Relaxed structures from a DFT study of Pd-Si divacancy in Pd2Si (P-62m)

They can include metastable forms and reference structures, such as a clean host or a free molecule. Learned potentials proposed many of the starting structures, and made any amorphous part.

A periodic cell (89 Pd and 44 Si atoms), relaxed in r2SCAN:
133
Lattice="0 -11.2088 0 9.7071 5.6044 0 0 0 17.506" pbc="T T T"
Pd 1.519 -5.577 0.01
Pd 4.765 0.098 0.037
Pd 7.403 1.453 0.033
Si 6.488 3.732 0.016
Si 3.251 -9.296 0.084
Pd 4.101 -7.057 0.115
Pd 7.942 -5.542 0.077
Pd 4.125 -4.159 0.057
Si 3.232 -1.859 0.055
Pd 0.792 -1.517 0.068
Pd 1.892 -7.78 1.746
Pd 8.577 -3.266 1.702
Pd 5.105 -2.151 1.696
Pd 2.531 -0.058 1.75
Si 3.225 -5.554 1.796
Si 9.635 -5.573 1.791
Pd 2.018 -3.393 1.803
Pd 9.012 -0.158 1.8
Si 6.517 -0.056 1.786
Pd 5.368 2.285 1.764
Pd 8.279 3.495 1.819
Si 3.246 -9.322 3.43
Pd 4.071 -7.079 3.405
Si 3.243 -1.88 3.411
Pd 4.774 0.067 3.447
Pd 0.9 -9.773 3.485
Pd 7.881 -5.433 3.529
Pd 4.267 -4.151 3.512
Si 9.691 -1.879 3.485
Pd 0.815 -1.504 3.505
Pd 7.389 1.425 3.546
Si 6.489 3.713 3.486
Pd 1.52 -5.594 3.553
Si 0.016 -3.748 3.572
Pd 7.213 -1.642 3.582
Si 6.448 -3.738 4.859
Pd 1.954 -7.825 5.248
Pd 5.771 -5.953 5.245
Pd 4.87 -2.034 5.241
Pd 2.562 -0.079 5.242
Pd 5.219 2.244 5.226
Si 3.286 -5.611 5.256
Si 9.679 -5.6 5.257
Pd 2.039 -3.388 5.265
Pd 8.719 -3.259 5.267
Pd 8.987 -0.109 5.298
Si 6.443 -0.028 5.273
Pd 8.378 3.464 5.257
Pd 0.917 -9.797 7.019
Si 3.227 -9.34 7.028
Pd 4.023 -7.118 7.036
Pd 1.533 -5.583 6.993
Pd 7.939 -5.45 7.014
Pd 4.266 -4.165 7.009
Si 0.001 -3.751 7.011
Si 3.21 -1.895 7.025
Si 9.695 -1.854 7.017
Pd 7.184 -1.626 7.001
Pd 0.816 -1.511 7.009
Pd 4.767 0.087 7.025
Pd 7.35 1.474 7.001
Si 6.496 3.733 7.031
Pd 8.992 -0.088 8.734
Pd 1.882 -7.785 8.778
Pd 5.776 -5.916 8.797
Si 3.243 -5.589 8.758
Si 9.685 -5.605 8.76
Pd 2.031 -3.39 8.755
Pd 8.706 -3.246 8.78
Pd 4.92 -2.043 8.787
Pd 2.556 -0.087 8.784
Si 6.476 -0.023 8.754
Pd 5.266 2.252 8.8
Pd 8.373 3.454 8.773
Si 6.467 -3.732 9.399
Pd 0.911 -9.778 10.547
Pd 4.008 -7.109 10.549
Pd 1.515 -5.569 10.52
Pd 7.94 -5.449 10.496
Pd 4.234 -4.14 10.495
Si 0.001 -3.737 10.537
Pd 7.232 -1.605 10.495
Pd 0.82 -1.502 10.525
Pd 7.373 1.44 10.523
Si 3.223 -1.868 10.571
Si 9.705 -1.862 10.564
Pd 4.775 0.071 10.555
Si 3.235 1.867 10.573
Si 6.478 3.724 10.563
Pd 8.346 3.473 12.233
Pd 1.892 -7.788 12.305
Pd 5.784 -5.785 12.301
Si 3.249 -5.59 12.266
Si 9.686 -5.586 12.27
Pd 2.049 -3.38 12.256
Pd 8.609 -3.288 12.334
Pd 5.03 -2.11 12.323
Pd 2.548 -0.069 12.303
Pd 9 -0.121 12.278
Si 6.477 -0.03 12.273
Pd 5.264 2.256 12.277
Si 6.472 -3.739 13.632
Si 6.47 -7.463 14.045
Pd 4.054 -7.097 14.042
Pd 1.538 -5.579 14.036
Pd 7.985 -5.546 14.023
Pd 4.151 -4.147 14.031
Si 0.006 -3.754 14.018
Si 3.226 -1.864 14.042
Pd 0.802 -1.518 14.005
Pd 4.761 0.083 14.048
Pd 7.36 1.48 14.007
Pd 0.907 -9.774 14.086
Si 3.231 -9.325 14.067
Si 0.005 -7.485 14.091
Pd 7.26 -1.521 14.056
Pd 9.017 -0.042 15.74
Pd 1.973 -7.793 15.805
Pd 5.795 -5.675 15.83
Si 3.277 -5.603 15.799
Pd 2.018 -3.364 15.775
Pd 8.489 -3.377 15.798
Pd 5.052 -2.137 15.817
Pd 2.552 -0.163 15.791
Si 6.451 0.034 15.775
Pd 5.275 2.282 15.808
Pd 8.364 3.45 15.782
Si 9.685 5.573 15.796
Pd 0.91 -9.775 17.495
Si 0.005 -7.487 17.459
Si 0.019 -3.749 17.487
Si 6.453 -3.685 17.454
Pd 7.292 -1.471 17.472

A periodic cell (89 Pd and 44 Si atoms), relaxed in r2SCAN:
133
Lattice="0 -11.2088 0 9.7071 5.6044 0 0 0 17.506" pbc="T T T"
Pd 1.484 -5.61 -0.001
Pd 7.285 1.482 -0.001
Si 9.637 1.893 -0.002
Pd 8.126 -3.748 1.458
Pd 8.122 3.75 1.458
Pd 1.997 -7.81 1.715
Si 3.279 -5.606 1.693
Si 9.692 -5.605 1.689
Pd 1.986 -3.408 1.713
Si 6.44 0 1.726
Pd 9.021 0 1.731
Pd 5.829 -5.601 1.847
Pd 5.094 -2.158 1.797
Pd 2.545 -0.005 1.774
Pd 5.092 2.156 1.799
Pd 0.805 -9.704 3.434
Si 6.46 -7.465 3.443
Si 6.457 -3.741 3.444
Pd 0.8 -1.509 3.432
Pd 7.371 -1.528 3.405
Pd 7.369 1.529 3.404
Si 3.215 -9.343 3.479
Si 0.025 -7.454 3.487
Pd 4.074 -7.079 3.506
Pd 1.546 -5.608 3.474
Pd 4.068 -4.127 3.503
Si 0.024 -3.761 3.486
Si 3.211 -1.867 3.476
Pd 8.023 -5.602 3.562
Pd 4.766 -0.002 3.561
Pd 1.952 -7.827 5.239
Si 3.235 -5.604 5.25
Pd 5.782 -5.596 5.247
Pd 1.942 -3.387 5.24
Pd 5.285 -2.252 5.221
Si 0.013 -0.001 5.246
Pd 2.509 -0.007 5.209
Si 6.53 0 5.206
Pd 9.01 0.002 5.213
Pd 5.281 2.248 5.221
Pd 8.451 -3.371 5.26
Pd 8.442 3.375 5.26
Pd 4.766 -0.001 6.923
Pd 0.869 -9.734 7.011
Si 0.001 -7.479 7.015
Pd 4.09 -7.094 6.994
Pd 1.518 -5.608 6.982
Pd 7.997 -5.601 6.992
Pd 4.084 -4.111 6.995
Si 6.471 -3.732 6.994
Si 3.241 -1.86 6.968
Pd 0.862 -1.478 7.012
Pd 7.329 -1.471 7.016
Pd 7.327 1.472 7.016
Si 3.246 1.861 6.968
Si 9.705 1.871 7.014
Si 6.474 3.735 6.991
Pd 1.957 -7.802 8.751
Si 3.232 -5.605 8.751
Pd 5.779 -5.6 8.75
Pd 1.947 -3.413 8.751
Pd 8.431 -3.403 8.751
Pd 5.15 -2.17 8.75
Si 0.001 0 8.751
Pd 2.587 -0.007 8.751
Si 6.428 0 8.751
Pd 9.03 0.002 8.751
Pd 5.146 2.168 8.751
Pd 8.418 3.408 8.751
Pd 0.869 -9.735 10.49
Si 0.001 -7.479 10.487
Pd 4.09 -7.094 10.507
Pd 1.518 -5.607 10.519
Pd 7.996 -5.601 10.51
Pd 4.084 -4.111 10.506
Si 6.471 -3.732 10.508
Si 3.24 -1.86 10.534
Pd 0.862 -1.479 10.49
Pd 7.329 -1.472 10.485
Pd 7.326 1.471 10.486
Si 3.246 1.86 10.535
Si 9.705 1.87 10.488
Si 6.474 3.735 10.51
Pd 4.767 -0.002 10.579
Pd 8.452 -3.37 12.241
Pd 8.44 3.376 12.241
Pd 1.95 -7.828 12.261
Si 3.235 -5.603 12.252
Pd 5.781 -5.597 12.254
Pd 1.942 -3.387 12.262
Pd 5.285 -2.252 12.281
Si 0.013 -0.001 12.256
Pd 2.509 -0.008 12.293
Si 6.53 -0.002 12.296
Pd 9.009 0 12.288
Pd 5.28 2.247 12.28
Pd 8.022 -5.602 13.939
Pd 4.766 -0.002 13.94
Si 3.215 -9.343 14.023
Si 0.025 -7.454 14.014
Pd 4.073 -7.08 13.995
Pd 1.545 -5.608 14.027
Pd 4.067 -4.126 13.999
Si 0.024 -3.761 14.015
Si 3.21 -1.867 14.027
Pd 0.805 -9.705 14.069
Si 6.459 -7.465 14.056
Si 6.456 -3.741 14.06
Pd 0.799 -1.509 14.069
Pd 7.371 -1.529 14.098
Pd 7.369 1.529 14.096
Pd 5.828 -5.603 15.654
Pd 5.095 -2.157 15.704
Pd 2.545 -0.005 15.728
Pd 5.094 2.157 15.703
Pd 1.995 -7.809 15.786
Si 3.278 -5.607 15.808
Si 9.692 -5.606 15.813
Pd 1.983 -3.409 15.789
Si 6.441 0.001 15.775
Pd 9.021 0.002 15.772
Pd 8.126 -3.748 16.044
Pd 8.121 3.749 16.044
Pd 0.861 -9.702 17.504
Si 3.289 -9.278 17.503
Pd 4.214 -7.051 17.504
Si 7.282 -5.603 17.503
Pd 4.208 -4.157 17.503
Si 3.287 -1.931 17.503
Si 9.637 -1.898 17.504
Pd 0.857 -1.51 17.504
Pd 7.286 -1.481 17.504
Pd 4.736 0 17.503

A periodic cell (89 Pd and 44 Si atoms), relaxed in r2SCAN:
133
Lattice="0 -11.2088 0 9.7071 5.6044 0 0 0 17.506" pbc="T T T"
Si 6.474 -7.462 0.023
Pd 4.104 -7.064 0.059
Pd 4.39 -4.188 0.111
Pd 7.733 -5.412 0.211
Pd 1.899 -7.805 1.707
Si 3.21 -5.569 1.711
Si 9.686 -5.598 1.708
Si 6.376 -3.961 1.71
Pd 2.02 -3.401 1.706
Pd 8.695 -3.188 1.71
Pd 4.971 -2.034 1.716
Pd 2.55 -0.052 1.703
Pd 9.018 -0.095 1.717
Si 6.506 -0.04 1.718
Pd 5.329 2.259 1.711
Pd 8.394 3.431 1.713
Pd 7.741 -5.404 3.234
Pd 4.382 -4.189 3.335
Si 3.238 -9.313 3.438
Pd 4.087 -7.068 3.359
Si 3.242 -1.891 3.448
Si 6.481 3.739 3.375
Pd 0.894 -9.786 3.47
Pd 1.53 -5.587 3.487
Si 0.014 -3.746 3.527
Si 9.688 -1.855 3.501
Pd 7.213 -1.592 3.484
Pd 0.822 -1.508 3.457
Pd 4.767 0.087 3.463
Pd 7.376 1.454 3.473
Pd 8.298 3.54 5.139
Pd 1.986 -7.826 5.197
Pd 5.801 -5.88 5.21
Si 3.321 -5.606 5.164
Si 9.653 -5.604 5.175
Pd 2.134 -3.373 5.151
Pd 8.638 -3.316 5.217
Pd 4.947 -2.085 5.231
Pd 2.558 -0.095 5.227
Pd 8.998 -0.08 5.218
Si 6.456 -0.009 5.198
Pd 5.232 2.269 5.202
Si 6.456 -3.744 6.173
Pd 1.548 -5.586 6.909
Pd 7.246 -1.577 6.926
Pd 0.802 -1.53 6.92
Pd 7.356 1.484 6.939
Pd 0.906 -9.78 6.969
Si 3.236 -9.336 6.984
Si 0.01 -7.487 6.973
Si 6.471 -7.468 7.017
Pd 4.048 -7.105 7.004
Pd 7.952 -5.492 6.971
Pd 4.21 -4.163 6.962
Si 0.004 -3.766 7.015
Si 3.228 -1.874 7.007
Pd 4.775 0.074 6.985
Si -0.001 -11.208 8.703
Pd 1.895 -7.789 8.723
Si 3.236 -5.607 8.716
Pd 2.021 -3.388 8.668
Pd 2.554 -0.088 8.708
Pd 9.007 -0.1 8.652
Si 6.475 -0.02 8.703
Pd 8.366 3.456 8.7
Pd 5.79 -5.753 8.79
Pd 8.581 -3.308 8.755
Pd 5.069 -2.137 8.752
Pd 5.259 2.243 8.751
Si 6.465 -3.739 10.328
Pd 0.92 -9.778 10.491
Si 6.474 -7.466 10.502
Pd 4.026 -7.112 10.503
Pd 1.499 -5.575 10.452
Pd 8.023 -5.558 10.476
Pd 4.095 -4.138 10.466
Si 0.002 -3.738 10.468
Si 3.248 -1.867 10.492
Si 9.706 -1.889 10.49
Pd 0.843 -1.515 10.452
Pd 7.297 -1.496 10.467
Pd 4.768 0.043 10.499
Pd 7.379 1.455 10.454
Si 3.246 1.861 10.511
Pd 1.861 -7.767 12.239
Si 3.203 -5.594 12.224
Pd 5.792 -5.633 12.189
Pd 1.978 -3.393 12.249
Pd 8.517 -3.338 12.226
Pd 5.16 -2.199 12.229
Si 0.019 -0.022 12.235
Si 6.498 -0.006 12.233
Pd 5.29 2.245 12.209
Pd 8.407 3.414 12.217
Pd 2.543 -0.113 12.252
Pd 9.027 -0.066 12.261
Si 6.468 -7.463 13.931
Pd 4.059 -7.102 13.924
Pd 7.998 -5.564 13.938
Pd 0.894 -9.77 13.987
Si 3.236 -9.337 13.984
Si 0.002 -7.495 14.008
Pd 4.131 -4.166 13.969
Si 0.006 -3.765 13.977
Si 3.237 -1.876 13.959
Pd 0.809 -1.535 14.046
Pd 7.284 -1.507 13.998
Pd 4.771 0.061 13.952
Pd 7.362 1.486 14.014
Pd 1.54 -5.585 14.054
Si 6.465 -3.743 14.146
Pd 2.016 -7.827 15.739
Pd 5.821 -5.787 15.697
Pd 8.504 -3.379 15.701
Pd 5.024 -2.143 15.684
Pd 2.555 -0.072 15.715
Pd 8.994 -0.081 15.736
Si 6.451 -0.025 15.746
Pd 5.23 2.261 15.731
Si 3.349 -5.598 15.784
Si 9.62 -5.596 15.775
Pd 2.147 -3.371 15.808
Pd 8.283 3.541 15.809
Pd 0.875 -9.77 17.441
Pd 1.524 -5.601 17.443
Si 0.015 -3.748 17.426
Si 9.669 -1.879 17.379
Si 3.238 -9.316 17.469
Si 3.272 -1.892 17.45
Pd 7.219 -1.584 17.468
Pd 0.827 -1.507 17.469
Pd 4.769 0.074 17.463
Pd 7.372 1.455 17.466

A periodic cell (89 Pd and 44 Si atoms), relaxed in r2SCAN:
133
Lattice="0 -11.2088 0 9.7071 5.6044 0 0 0 17.506" pbc="T T T"
Pd 0.854 -9.758 0.001
Pd 5.921 -5.637 1.507
Pd 8.192 -3.61 1.528
Si 9.591 -5.647 1.611
Pd 8.273 3.514 1.579
Pd 1.855 -7.739 1.689
Si 3.219 -5.592 1.669
Pd 1.991 -3.39 1.686
Pd 5.153 -2.193 1.688
Pd 2.531 -0.093 1.68
Pd 9.047 -0.065 1.705
Si 6.511 0.004 1.689
Pd 5.329 2.258 1.669
Pd 0.833 -9.759 3.327
Si 3.205 -9.339 3.33
Si 0.013 -7.475 3.44
Pd 4.08 -7.1 3.358
Pd 4.163 -4.181 3.394
Si 3.242 -1.876 3.371
Pd 0.799 -1.519 3.409
Pd 7.316 -1.527 3.407
Pd 4.768 0.065 3.389
Pd 7.392 1.472 3.449
Si 6.482 3.728 3.436
Pd 1.542 -5.572 3.489
Pd 8.001 -5.606 3.458
Si 0.026 -3.752 3.53
Si 6.499 -3.763 3.601
Pd 1.957 -7.838 5.132
Pd 8.571 -3.335 5.144
Pd 5.046 -2.142 5.106
Pd 2.542 -0.047 5.119
Si 0 -11.201 5.182
Pd 5.794 -5.779 5.164
Si 3.305 -5.605 5.185
Pd 2.103 -3.347 5.188
Pd 8.988 -0.114 5.21
Si 6.467 -0.04 5.172
Pd 5.248 2.241 5.156
Pd 8.393 3.441 5.237
Pd 0.915 -9.782 6.911
Si 0.007 -7.484 6.873
Pd 4.019 -7.123 6.925
Pd 1.531 -5.578 6.891
Si 0.005 -3.742 6.933
Si 3.246 -1.87 6.885
Pd 0.848 -1.503 6.937
Pd 4.775 0.053 6.887
Pd 7.357 1.443 6.941
Si 3.24 1.853 6.887
Si 6.473 3.716 6.9
Pd 7.958 -5.49 6.971
Pd 4.228 -4.147 6.974
Pd 7.234 -1.602 6.955
Si 6.477 -3.746 7.941
Pd 1.858 -7.769 8.677
Pd 5.776 -5.905 8.671
Si 3.223 -5.598 8.703
Pd 2.013 -3.412 8.698
Pd 8.696 -3.255 8.673
Pd 4.948 -2.056 8.678
Pd 2.574 -0.077 8.677
Pd 9.01 -0.095 8.695
Si 6.475 -0.035 8.705
Pd 5.253 2.229 8.673
Pd 8.401 3.436 8.693
Si 9.703 5.598 8.703
Pd 0.926 -9.795 10.436
Pd 4.01 -7.126 10.42
Pd 7.966 -5.466 10.447
Si 3.226 -1.901 10.434
Si 9.693 -1.853 10.442
Pd 7.362 1.457 10.446
Si 3.239 1.857 10.44
Si 6.503 3.721 10.413
Pd 1.518 -5.583 10.492
Pd 4.234 -4.169 10.456
Si 0.003 -3.746 10.456
Pd 7.212 -1.599 10.474
Pd 0.842 -1.515 10.453
Pd 4.776 0.073 10.458
Pd 1.949 -7.843 12.231
Pd 5.782 -5.958 12.181
Si 3.277 -5.618 12.205
Pd 2.047 -3.38 12.239
Pd 8.739 -3.249 12.194
Pd 4.89 -2.04 12.223
Pd 2.546 -0.073 12.246
Pd 8.983 -0.072 12.225
Si 6.469 -0.011 12.218
Pd 5.251 2.251 12.221
Pd 8.39 3.449 12.199
Si 9.7 5.6 12.208
Si 6.47 -3.743 12.595
Pd 1.544 -5.604 13.938
Pd 7.905 -5.43 13.908
Pd 4.298 -4.167 13.93
Si 0.025 -3.76 13.891
Pd 7.224 -1.663 13.912
Pd 0.865 -9.785 14.027
Si 3.217 -9.341 14.039
Si 6.496 -7.45 14.008
Pd 4.064 -7.105 14.021
Si 3.225 -1.877 14.037
Si 9.698 -1.891 14.01
Pd 0.786 -1.502 14.006
Pd 4.77 0.069 13.993
Pd 7.374 1.489 13.983
Pd 9 -0.146 15.633
Pd 1.896 -7.8 15.73
Si 3.277 -5.586 15.692
Pd 2.057 -3.383 15.657
Si 6.479 -0.056 15.675
Pd 2.541 -0.046 15.741
Pd 5.264 2.239 15.739
Si 9.594 -5.58 15.762
Pd 8.469 -3.419 15.842
Pd 5.051 -2.136 15.759
Pd 8.249 3.602 15.787
Pd 5.887 -5.738 15.877
Si 6.493 -3.802 17.278
Pd 1.502 -5.568 17.405
Pd 4.113 -4.144 17.45
Si 0.007 -3.725 17.43
Pd 0.803 -1.506 17.421
Pd 7.398 1.431 17.403
Si 6.463 -7.475 17.464
Pd 4.026 -7.121 17.476
Si 3.243 -1.865 17.477
Si 9.681 -1.888 17.48
Pd 7.29 -1.493 17.456
Pd 4.774 0.055 17.482
Si 3.222 1.853 17.481

A periodic cell (108 Pd and 54 Si atoms), relaxed in r2SCAN:
162
Lattice="0 -11.2088 0 9.7071 5.6044 0 0 0 21.0072" pbc="T T T"
Pd 0.856 -9.725 0
Si 0 -7.472 0
Pd 4.092 -7.088 0
Pd 1.523 -5.604 0
Pd 7.994 -5.604 0
Pd 4.092 -4.121 0
Si 0 -3.736 0
Si 6.471 -3.736 0
Si 3.236 -1.868 0
Pd 0.856 -1.483 0
Pd 7.328 -1.483 0
Pd 4.758 0 0
Pd 7.328 1.483 0
Si 3.236 1.868 0
Si 6.471 3.736 0
Pd 1.962 -7.81 1.751
Si 3.236 -5.604 1.751
Pd 5.783 -5.604 1.751
Pd 1.962 -3.399 1.751
Pd 8.434 -3.399 1.751
Pd 5.198 -2.206 1.751
Si 0 0 1.751
Pd 2.547 0 1.751
Si 6.471 0 1.751
Pd 9.018 0 1.751
Pd 5.198 2.206 1.751
Pd 8.434 3.399 1.751
Pd 0.856 -9.725 3.501
Si 0 -7.472 3.501
Pd 4.092 -7.088 3.501
Pd 1.523 -5.604 3.501
Pd 7.994 -5.604 3.501
Pd 4.092 -4.121 3.501
Si 0 -3.736 3.501
Si 6.471 -3.736 3.501
Si 3.236 -1.868 3.501
Pd 0.856 -1.483 3.501
Pd 7.328 -1.483 3.501
Pd 4.758 0 3.501
Pd 7.328 1.483 3.501
Si 3.236 1.868 3.501
Si 6.471 3.736 3.501
Pd 1.962 -7.81 5.252
Si 3.236 -5.604 5.252
Pd 5.783 -5.604 5.252
Pd 1.962 -3.399 5.252
Pd 8.434 -3.399 5.252
Pd 5.198 -2.206 5.252
Si 0 0 5.252
Pd 2.547 0 5.252
Si 6.471 0 5.252
Pd 9.018 0 5.252
Pd 5.198 2.206 5.252
Pd 8.434 3.399 5.252
Pd 0.856 -9.725 7.002
Si 0 -7.472 7.002
Pd 4.092 -7.088 7.002
Pd 1.523 -5.604 7.002
Pd 7.994 -5.604 7.002
Pd 4.092 -4.121 7.002
Si 0 -3.736 7.002
Si 6.471 -3.736 7.002
Si 3.236 -1.868 7.002
Pd 0.856 -1.483 7.002
Pd 7.328 -1.483 7.002
Pd 4.758 0 7.002
Pd 7.328 1.483 7.002
Si 3.236 1.868 7.002
Si 6.471 3.736 7.002
Pd 1.962 -7.81 8.753
Si 3.236 -5.604 8.753
Pd 5.783 -5.604 8.753
Pd 1.962 -3.399 8.753
Pd 8.434 -3.399 8.753
Pd 5.198 -2.206 8.753
Si 0 0 8.753
Pd 2.547 0 8.753
Si 6.471 0 8.753
Pd 9.018 0 8.753
Pd 5.198 2.206 8.753
Pd 8.434 3.399 8.753
Pd 0.856 -9.725 10.504
Si 0 -7.472 10.504
Pd 4.092 -7.088 10.504
Pd 1.523 -5.604 10.504
Pd 7.994 -5.604 10.504
Pd 4.092 -4.121 10.504
Si 0 -3.736 10.504
Si 6.471 -3.736 10.504
Si 3.236 -1.868 10.504
Pd 0.856 -1.483 10.504
Pd 7.328 -1.483 10.504
Pd 4.758 0 10.504
Pd 7.328 1.483 10.504
Si 3.236 1.868 10.504
Si 6.471 3.736 10.504
Pd 1.962 -7.81 12.254
Si 3.236 -5.604 12.254
Pd 5.783 -5.604 12.254
Pd 1.962 -3.399 12.254
Pd 8.434 -3.399 12.254
Pd 5.198 -2.206 12.254
Si 0 0 12.254
Pd 2.547 0 12.254
Si 6.471 0 12.254
Pd 9.018 0 12.254
Pd 5.198 2.206 12.254
Pd 8.434 3.399 12.254
Pd 0.856 -9.725 14.005
Si 0 -7.472 14.005
Pd 4.092 -7.088 14.005
Pd 1.523 -5.604 14.005
Pd 7.994 -5.604 14.005
Pd 4.092 -4.121 14.005
Si 0 -3.736 14.005
Si 6.471 -3.736 14.005
Si 3.236 -1.868 14.005
Pd 0.856 -1.483 14.005
Pd 7.328 -1.483 14.005
Pd 4.758 0 14.005
Pd 7.328 1.483 14.005
Si 3.236 1.868 14.005
Si 6.471 3.736 14.005
Pd 1.962 -7.81 15.755
Si 3.236 -5.604 15.755
Pd 5.783 -5.604 15.755
Pd 1.962 -3.399 15.755
Pd 8.434 -3.399 15.755
Pd 5.198 -2.206 15.755
Si 0 0 15.755
Pd 2.547 0 15.755
Si 6.471 0 15.755
Pd 9.018 0 15.755
Pd 5.198 2.206 15.755
Pd 8.434 3.399 15.755
Pd 0.856 -9.725 17.506
Si 0 -7.472 17.506
Pd 4.092 -7.088 17.506
Pd 1.523 -5.604 17.506
Pd 7.994 -5.604 17.506
Pd 4.092 -4.121 17.506
Si 0 -3.736 17.506
Si 6.471 -3.736 17.506
Si 3.236 -1.868 17.506
Pd 0.856 -1.483 17.506
Pd 7.328 -1.483 17.506
Pd 4.758 0 17.506
Pd 7.328 1.483 17.506
Si 3.236 1.868 17.506
Si 6.471 3.736 17.506
Pd 1.962 -7.81 19.257
Si 3.236 -5.604 19.257
Pd 5.783 -5.604 19.257
Pd 1.962 -3.399 19.257
Pd 8.434 -3.399 19.257
Pd 5.198 -2.206 19.257
Si 0 0 19.257
Pd 2.547 0 19.257
Si 6.471 0 19.257
Pd 9.018 0 19.257
Pd 5.198 2.206 19.257
Pd 8.434 3.399 19.257

A periodic cell (107 Pd and 53 Si atoms), relaxed in r2SCAN:
160
Lattice="0 -11.2088 0 9.7071 5.6044 0 0 0 21.0072" pbc="T T T"
Pd 0.941 -9.787 0.031
Si 6.509 -7.446 0.005
Pd 4.035 -7.125 0.024
Pd 1.51 -5.55 0.007
Pd 4.252 -4.154 0.006
Si 3.257 -1.897 0.031
Si 9.684 -1.832 0.03
Pd 7.212 -1.572 0.016
Pd 0.865 -1.492 0.036
Pd 4.773 0.052 0.01
Pd 7.309 1.496 0.036
Si 9.684 1.886 0.041
Si 3.253 -5.596 1.738
Si 9.684 -5.59 1.745
Pd 1.871 -7.762 1.761
Pd 5.787 -5.891 1.767
Pd 2.066 -3.366 1.758
Pd 8.679 -3.251 1.77
Si 6.432 -0.01 1.792
Pd 8.981 -0.023 1.755
Pd 8.367 3.461 1.754
Pd 4.94 -1.974 1.879
Pd 2.643 -0.048 1.891
Pd 5.082 2.083 1.877
Si 6.471 -3.709 2.585
Pd 0.903 -9.758 3.52
Si 0.012 -7.457 3.546
Pd 4.013 -7.119 3.523
Pd 1.524 -5.554 3.495
Pd 7.94 -5.471 3.473
Pd 4.24 -4.164 3.467
Si 3.218 -1.853 3.539
Pd 7.243 -1.558 3.483
Pd 0.81 -1.499 3.496
Pd 7.295 1.479 3.511
Si 3.258 1.777 3.476
Si 9.681 1.868 3.526
Si 6.435 -7.484 3.554
Pd 2.656 -0.029 5.131
Pd 5.012 2.015 5.126
Si 3.265 -5.602 5.233
Si 9.692 -5.576 5.225
Pd 2.084 -3.359 5.196
Pd 4.983 -2.049 5.183
Si 6.361 -0.041 5.154
Pd 8.984 -0.045 5.205
Pd 8.347 3.482 5.211
Pd 1.882 -7.773 5.265
Pd 5.803 -5.784 5.288
Pd 8.568 -3.31 5.285
Si 6.495 -3.724 6.867
Pd 0.863 -1.495 6.924
Pd 7.282 -1.475 6.943
Pd 7.284 1.496 6.897
Si 9.668 1.881 6.908
Pd 0.925 -9.776 6.995
Si 6.469 -7.449 7.04
Pd 4.054 -7.13 6.996
Pd 8.015 -5.561 7.005
Pd 1.512 -5.545 6.955
Pd 4.147 -4.141 6.971
Si 3.257 -1.882 7.032
Si 9.705 -1.863 6.989
Pd 4.767 0.001 7.045
Si 3.256 1.84 7.048
Pd 1.866 -7.758 8.718
Si 3.221 -5.594 8.72
Pd 5.78 -5.647 8.74
Pd 2.009 -3.364 8.72
Pd 8.489 -3.35 8.724
Si 0.024 -0.022 8.73
Si 6.505 0.009 8.727
Pd 9.007 0.025 8.69
Pd 5.239 2.221 8.745
Pd 8.437 3.387 8.699
Pd 5.241 -2.24 8.754
Pd 2.547 -0.092 8.76
Pd 0.889 -9.748 10.481
Si 0.004 -7.476 10.484
Si 6.459 -7.457 10.471
Pd 4.04 -7.107 10.469
Pd 1.51 -5.568 10.478
Pd 8.006 -5.586 10.457
Pd 4.108 -4.145 10.487
Si 6.482 -3.728 10.53
Si 3.25 -1.884 10.493
Pd 0.831 -1.512 10.504
Pd 7.338 -1.469 10.487
Pd 4.775 0.013 10.476
Pd 7.346 1.489 10.494
Si 3.242 1.853 10.492
Si 9.698 1.868 10.495
Pd 1.89 -7.768 12.23
Pd 5.794 -5.694 12.209
Si 3.231 -5.603 12.236
Si 9.693 -5.607 12.237
Pd 8.484 -3.365 12.216
Pd 5.166 -2.192 12.219
Pd 2.552 -0.071 12.226
Si 6.482 0.002 12.24
Pd 5.239 2.235 12.225
Pd 2.015 -3.379 12.258
Pd 9.019 -0.02 12.26
Pd 8.374 3.441 12.257
Pd 0.9 -9.761 13.961
Si 0.004 -7.475 13.961
Si 6.463 -7.464 13.963
Pd 4.035 -7.106 13.965
Pd 1.519 -5.564 14.019
Pd 7.993 -5.54 13.997
Pd 4.15 -4.155 13.989
Si 3.243 -1.872 13.957
Pd 0.827 -1.505 14.011
Pd 7.291 -1.506 13.993
Pd 4.772 0.047 13.964
Pd 7.355 1.478 14.016
Si 3.239 1.863 13.961
Si 9.704 1.872 13.99
Si 6.476 -3.729 14.325
Pd 1.898 -7.78 15.728
Pd 5.792 -5.793 15.711
Pd 8.597 -3.297 15.708
Pd 5.04 -2.123 15.704
Pd 2.554 -0.061 15.723
Pd 5.239 2.245 15.727
Si 3.263 -5.587 15.764
Si 9.681 -5.584 15.761
Pd 2.078 -3.366 15.777
Pd 8.993 -0.095 15.783
Si 6.476 -0.03 15.761
Pd 8.351 3.483 15.78
Si 3.24 1.867 17.442
Pd 0.914 -9.769 17.479
Si 0.001 -7.46 17.463
Si 6.477 -7.468 17.462
Pd 4.016 -7.107 17.482
Pd 1.524 -5.562 17.513
Pd 4.261 -4.148 17.543
Si 3.235 -1.879 17.454
Pd 7.236 -1.608 17.544
Pd 0.828 -1.497 17.495
Pd 4.778 0.065 17.466
Pd 7.35 1.473 17.503
Si 9.703 1.872 17.494
Pd 7.941 -5.451 17.557
Si 6.486 -3.735 18.747
Pd 5.772 -5.927 19.25
Pd 4.928 -2.039 19.24
Pd 2.567 -0.072 19.238
Pd 5.232 2.238 19.243
Pd 1.886 -7.774 19.269
Si 3.247 -5.589 19.278
Pd 2.04 -3.37 19.263
Pd 8.734 -3.228 19.264
Si 0.013 0.003 19.272
Si 6.474 -0.009 19.269
Pd 8.986 -0.03 19.277
Pd 8.423 3.432 19.274
Pd 7.972 -5.45 20.985
Si 3.254 1.856 20.987
